Relaxed structures: Ni3C

One point defect at a time was put into Ni3C: C-on-Ni antisite; C interstitial. The perfect cell has 24 atoms. Its lattice was held, and the atoms relaxed.

A neutral C-on-Ni antisite in Ni3C (P6322), 24-atom cell, relaxed in r2SCAN:
24
Lattice="2.2706 3.9328 -4.279 2.2706 -3.9328 -4.279 -4.5412 0 -4.279" pbc="T T T"
Ni -0.683 -1.216 -8.527
Ni 1.521 -0.004 -8.532
Ni -0.726 1.353 -8.537
C -0.468 3.116 -7.818
C -2.236 -1.266 -7.455
C 2.315 -1.336 -7.471
Ni -1.433 -2.714 -6.529
Ni 0.793 -1.286 -6.369
Ni -1.421 0 -6.395
Ni 3.139 -0.046 -6.386
Ni 0.781 1.282 -6.405
Ni -1.471 2.481 -6.325
C 2.3 1.278 -5.367
C 0.057 -2.641 -5.323
C -2.4 1.066 -5.132
Ni 1.718 -2.723 -4.31
Ni -0.821 -1.334 -4.27
Ni 1.483 -0.031 -4.291
Ni -0.675 1.266 -4.279
Ni 1.602 2.639 -4.259
C -3.269 0.356 -4.216
Ni 0.702 -1.345 -2.246
Ni -1.56 -0.095 -2.169
Ni 0.75 1.198 -2.177

A neutral C-on-Ni antisite in Ni3C (P6322), 24-atom cell, relaxed in PBEsol:
24
Lattice="2.2595 3.9135 -4.2777 2.2595 -3.9135 -4.2777 -4.5189 0 -4.2777" pbc="T T T"
Ni -0.68 -1.227 -8.524
Ni 1.514 -0.006 -8.53
Ni -0.722 1.336 -8.53
C -0.46 3.102 -7.823
C -2.223 -1.269 -7.451
C 2.313 -1.329 -7.472
Ni -1.427 -2.711 -6.526
Ni 0.792 -1.28 -6.372
Ni -1.413 -0.004 -6.396
Ni 3.122 -0.044 -6.384
Ni 0.775 1.281 -6.406
Ni -1.468 2.47 -6.32
C 2.285 1.271 -5.36
C 0.048 -2.623 -5.322
C -2.376 1.057 -5.136
Ni 1.692 -2.695 -4.306
Ni -0.82 -1.316 -4.262
Ni 1.477 -0.033 -4.286
Ni -0.665 1.26 -4.281
Ni 1.614 2.641 -4.257
C -3.279 0.346 -4.24
Ni 0.708 -1.332 -2.225
Ni -1.553 -0.089 -2.168
Ni 0.744 1.192 -2.168

A neutral C interstitial in Ni3C (P6322), 24-atom cell, relaxed in r2SCAN:
{"group": "R32", "cell": {"a": 7.866, "c": 12.837}, "sites": [["C", "3a", 0, 0, 0], ["C", "9d", 0, 0.6483, 0], ["C", "9e", 0, 0.329, 0.5], ["Ni", "18f", 0.1016, 0.2127, 0.2483], ["Ni", "18f", 0.106, 0.8929, 0.5838], ["Ni", "18f", 0.1061, 0.882, 0.9173]]}

A neutral C interstitial in Ni3C (P6322), 24-atom cell, relaxed in PBEsol:
{"group": "R32", "cell": {"a": 7.827, "c": 12.833}, "sites": [["C", "3b", 0, 0, 0.5], ["C", "9d", 0, 0.3293, 0], ["C", "9e", 0, 0.6493, 0.5], ["Ni", "18f", 0.1019, 0.2128, 0.7484], ["Ni", "18f", 0.1061, 0.8929, 0.0838], ["Ni", "18f", 0.1063, 0.8823, 0.4171]]}
